Relaxed crystal structures

Y2C (R-3m), relaxed in PBEsol:
{"group": "R-3m", "cell": {"a": 3.565, "c": 18.234}, "sites": [["Y", "6c", 0, 0, 0.2601], ["C", "3a", 0, 0, 0]]}

Y2C (Fd-3m), relaxed in r2SCAN+rVV10:
{"group": "Fd-3m", "origin": 2, "cell": {"a": 10.307}, "sites": [["Y", "32e", 0.2406, 0.2406, 0.2406], ["C", "16c", 0, 0, 0]]}

Y3C (C2/m), relaxed in r2SCAN+rVV10:
{"group": "C2/m", "cell": {"a": 6.277, "b": 10.831, "c": 6.452, "beta": 109.98}, "sites": [["Y", "4i", 0.2314, 0, 0.2343], ["Y", "8j", 0.2511, 0.3262, 0.2256], ["C", "4g", 0, 0.1654, 0]]}

YI (R-3m), relaxed in r2SCAN+rVV10:
{"group": "R-3m", "cell": {"a": 3.962, "c": 31.26}, "sites": [["Y", "6c", 0, 0, 0.123], ["I", "6c", 0, 0, 0.3895]]}

Y3C2 (P-3m1), relaxed in r2SCAN+rVV10:
{"group": "P-3m1", "cell": {"a": 3.624, "c": 9.233}, "sites": [["Y", "1a", 0, 0, 0], ["Y", "2d", "1/3", "2/3", 0.7043], ["C", "2d", "1/3", "2/3", 0.1723]]}

Y5C3 (R-3m), relaxed in r2SCAN+rVV10:
{"group": "R-3m", "cell": {"a": 3.626, "c": 45.474}, "sites": [["Y", "3a", 0, 0, 0], ["Y", "6c", 0, 0, 0.1961], ["Y", "6c", 0, 0, 0.3934], ["C", "6c", 0, 0, 0.2985], ["C", "3b", 0, 0, 0.5]]}

Y2C2I (C2/m), relaxed in r2SCAN+rVV10:
{"group": "C2/m", "cell": {"a": 7.494, "b": 3.754, "c": 7.937, "beta": 113.04}, "sites": [["Y", "4i", 0.7107, 0, 0.168], ["C", "4i", 0.9396, 0, 0.0461], ["I", "2d", 0.5, 0, 0.5]]}

YC (C2/m), relaxed in r2SCAN+rVV10:
{"group": "C2/m", "cell": {"a": 7.387, "b": 3.542, "c": 6.814, "beta": 119.14}, "sites": [["Y", "4i", 0.7481, 0, 0.2318], ["C", "4i", 0.9488, 0, 0.0585]]}
